Relaxed surfaces of BeGa2Se4 (I-42m)

Miller indices refer to the conventional cell with roughly a = 5.4 Å, c = 10.6 Å. A slab's termination, or an adsorbate's site, needn't be the most stable one. Unless it was free, the lattice is the bulk crystal's, which may come from another functional.

A (103) slab (4 Be, 8 Ga and 16 Se atoms), relaxed in r2SCAN+rVV10:
28
Lattice="5.4015 0 0 -2.7008 9.6866 0 0 0 25.2895" pbc="T T F"
Se 1.247 4.182 6.906
Se 1.634 8.116 7.308
Ga 2.326 6.006 7.868
Se 4.07 1.739 8.391
Be 2.506 9.553 8.56
Ga 0.047 3.692 8.875
Se -1.322 5.645 9.469
Se -1.272 9.165 9.945
Ga 2.716 1.492 10.392
Se 1.351 3.391 10.922
Be 2.746 5.15 11.193
Se 1.396 6.947 11.389
Ga 2.749 8.879 11.925
Se 4.086 1.14 12.359
Se 4.086 4.679 12.93
Ga 0.048 6.626 13.365
Se -1.305 8.559 13.901
Be 2.746 0.669 14.096
Se 1.351 2.428 14.368
Ga 2.716 4.327 14.898
Se 1.428 6.34 15.345
Se 4.08 0.174 15.82
Ga 0.047 2.127 16.414
Be -0.195 5.953 16.729
Se 4.07 4.08 16.898
Ga -0.375 9.5 17.422
Se -1.067 7.39 17.982
Se 1.247 1.637 18.383

A (102) slab (6 Be, 12 Ga and 24 Se atoms), relaxed in r2SCAN+rVV10:
42
Lattice="5.4015 0 0 0 15.1472 0 0 0 23.6229" pbc="T T F"
Se 1.658 7.816 6.482
Se 1.242 3.904 6.83
Se 1.244 0.086 7.047
Se 1.395 11.26 6.983
Ga 2.343 5.844 7.449
Be 2.515 9.431 7.479
Ga 2.371 13.367 7.626
Se 4.062 1.797 8.772
Be 0.096 0.084 8.915
Ga 0.074 3.746 8.877
Se 4.126 9.274 8.913
Ga 5.385 11.309 8.992
Se 4.095 5.794 9.089
Se 4.144 13.347 9.161
Se 1.403 7.431 10.727
Ga 2.769 1.869 10.814
Se 1.374 15.042 10.769
Se 1.38 3.853 10.941
Be 2.755 5.616 10.86
Ga 2.743 9.423 10.915
Se 1.395 11.42 10.948
Se 4.095 5.522 12.675
Ga 0.042 7.519 12.707
Se 4.081 13.09 12.682
Be 0.054 11.326 12.763
Ga 0.068 15.073 12.809
Se 4.075 1.9 12.854
Se 4.104 9.511 12.896
Se 1.444 3.595 14.461
Se 1.394 11.149 14.534
Ga 2.684 5.633 14.631
Be 2.797 1.711 14.708
Se 1.425 7.668 14.71
Ga 2.775 13.196 14.746
Se 1.361 15.145 14.851
Ga 5.072 3.575 15.997
Be 5.216 7.511 16.144
Ga 5.044 11.098 16.174
Se 3.945 1.709 16.576
Se 4.096 5.682 16.64
Se 3.943 13.039 16.793
Se 4.359 9.126 17.141

A (001) slab (6 Be, 12 Ga and 24 Se atoms), relaxed in r2SCAN+rVV10 with the first 16 atoms held:
42
Lattice="7.6389 0 0 0 7.6389 0 0 0 29.8663" pbc="T T F"
Be 3.819 0 12.279
Be 0 3.819 12.279
Se 1.906 0 13.456
Se 5.733 0 13.456
Se 1.913 3.819 13.456
Se 5.726 3.819 13.456
Ga 1.91 1.91 14.933
Ga 5.729 1.91 14.933
Ga 1.91 5.729 14.933
Ga 5.729 5.729 14.933
Se 0 1.913 16.41
Se 3.819 1.906 16.41
Se 0 5.726 16.41
Se 3.819 5.733 16.41
Be 0 0 17.588
Be 3.819 3.819 17.588
Be 0 0 8.045
Se 1.949 3.819 8.069
Se 5.69 3.819 8.069
Se 2.013 0 8.159
Se 5.626 0 8.159
Ga 1.919 2.072 9.626
Ga 5.72 2.072 9.626
Ga 1.919 5.567 9.626
Ga 5.72 5.567 9.626
Se 0 1.886 11.105
Se 3.819 1.92 11.111
Se 3.819 5.719 11.111
Se 0 5.753 11.105
Se 1.92 0 18.756
Se 5.718 0 18.756
Se 1.886 3.819 18.761
Se 5.753 3.819 18.761
Ga 2.072 1.901 20.24
Ga 5.567 1.901 20.24
Ga 2.072 5.738 20.24
Ga 5.567 5.738 20.24
Se 0 1.806 21.708
Se 0 5.833 21.708
Se 3.819 1.87 21.798
Be 0 3.819 21.824
Se 3.819 5.769 21.798

A (101) slab (3 Be, 6 Ga and 12 Se atoms), relaxed in r2SCAN+rVV10:
21
Lattice="5.4015 0 0 -2.7008 5.9563 0 0 0 27.0477" pbc="T T F"
Se -1.394 3.09 6.845
Ga -0.311 1.42 7.939
Se 1.373 5.222 7.965
Be 2.806 3.58 8.596
Se 1.473 1.882 9.401
Ga 0.022 5.828 9.895
Se -1.347 3.952 10.437
Se 4.069 0.608 11.774
Ga 2.727 4.649 12.325
Se 1.368 2.72 12.848
Be 2.717 1.058 13.524
Se -1.333 5.352 14.2
Ga 0.026 3.423 14.723
Se 4.069 1.508 15.273
Se 1.354 4.12 16.611
Ga 2.722 2.244 17.153
Se 1.473 0.233 17.647
Be 0.105 4.492 18.452
Ga -0.311 0.696 19.108
Se 4.074 2.849 19.083
Se 1.307 4.982 20.202

A (103) slab (3 Be, 6 Ga and 12 Se atoms), relaxed in r2SCAN+rVV10:
21
Lattice="5.4015 0 0 -2.7008 9.6866 0 0 0 22.3291" pbc="T T F"
Se 1.26 4.17 6.914
Se 1.655 8.126 7.298
Ga 2.331 6.01 7.852
Se 4.087 1.735 8.385
Be 2.528 9.548 8.569
Ga 0.049 3.695 8.881
Se -1.311 5.661 9.444
Se -1.261 9.168 9.97
Ga 2.741 1.496 10.384
Se 1.371 3.392 10.928
Be 2.759 5.169 11.165
Se 1.371 6.945 11.402
Ga 2.741 8.841 11.945
Se 4.141 1.169 12.359
Se 4.091 4.676 12.885
Ga 0.049 6.642 13.448
Be 2.528 0.789 13.76
Se -1.315 8.602 13.944
Ga 2.331 4.327 14.477
Se 1.655 2.211 15.031
Se 1.26 6.167 15.415

A (103) slab with CO added as an adsorbate (6 Be, 1 C, 12 Ga, 1 O and 24 Se atoms), relaxed in r2SCAN+rVV10 with the first 22 atoms held:
44
Lattice="2.7008 9.6866 0 -10.803 0 0 0 0 22.3291" pbc="T T F"
Se -9.543 4.17 5.664
Se -4.142 4.17 5.664
Se -3.747 8.126 6.048
Se 1.655 8.126 6.048
Ga -8.472 6.01 6.602
Ga -3.07 6.01 6.602
Se -6.716 1.735 7.135
Se -1.315 1.735 7.135
Be -2.873 9.548 7.319
Be 2.528 9.548 7.319
Ga -5.352 3.695 7.631
Ga 0.049 3.695 7.631
Se -6.712 5.661 8.194
Se -1.311 5.661 8.194
Se -6.662 9.168 8.72
Se -1.261 9.168 8.72
Ga -8.062 1.496 9.134
Ga -2.66 1.496 9.134
Se -9.432 3.392 9.678
Se -4.03 3.392 9.678
Be -8.044 5.169 9.915
Be -2.642 5.169 9.915
Se -4.031 6.939 10.16
Se 1.381 6.952 10.154
Ga -2.666 8.849 10.681
Ga -8.048 8.854 10.698
Se -6.662 1.159 11.094
Se -1.258 1.175 11.11
Se -6.717 4.656 11.639
Se -1.306 4.678 11.631
Ga -5.37 6.624 12.196
Ga 0.053 6.646 12.19
Be -2.877 0.788 12.498
Be -8.052 0.673 12.749
Se -6.728 8.57 12.697
Se -1.315 8.603 12.681
Ga -8.49 4.336 13.219
Ga -3.057 4.337 13.224
Se -9.265 2.24 13.681
Se -3.745 2.218 13.769
C -7.046 0.312 14.183
Se -4.148 6.161 14.168
Se 1.245 6.172 14.168
O -6.558 0.176 15.189

A (103) slab with CO added as an adsorbate (6 Be, 1 C, 12 Ga, 1 O and 24 Se atoms), relaxed in r2SCAN+rVV10 with the first 22 atoms held:
44
Lattice="2.7008 9.6866 0 -10.803 0 0 0 0 22.3291" pbc="T T F"
Se -9.543 4.17 5.664
Se -4.142 4.17 5.664
Se -3.747 8.126 6.048
Se 1.655 8.126 6.048
Ga -8.472 6.01 6.602
Ga -3.07 6.01 6.602
Se -6.716 1.735 7.135
Se -1.315 1.735 7.135
Be -2.873 9.548 7.319
Be 2.528 9.548 7.319
Ga -5.352 3.695 7.631
Ga 0.049 3.695 7.631
Se -6.712 5.661 8.194
Se -1.311 5.661 8.194
Se -6.662 9.168 8.72
Se -1.261 9.168 8.72
Ga -8.062 1.496 9.134
Ga -2.66 1.496 9.134
Se -9.432 3.392 9.678
Se -4.03 3.392 9.678
Be -8.044 5.169 9.915
Be -2.642 5.169 9.915
Se -4.022 6.949 10.137
Se 1.367 6.938 10.156
Ga -8.07 8.838 10.691
Ga -2.656 8.842 10.691
Se -6.658 1.166 11.11
Se -1.277 1.16 11.117
Se -6.7 4.687 11.613
Se -1.311 4.664 11.637
Ga -5.358 6.647 12.161
Ga 0.067 6.619 12.213
Be -8.283 0.794 12.5
Be -2.9 0.77 12.506
Se -6.715 8.601 12.684
Se -1.321 8.577 12.694
Ga -3.081 4.314 13.202
Ga -8.29 4.357 13.384
Se -9.205 2.234 13.694
Se -3.775 2.205 13.77
Se -4.18 6.141 14.151
Se 1.277 6.197 14.18
C -6.879 4.219 15.108
O -6.475 3.922 16.115
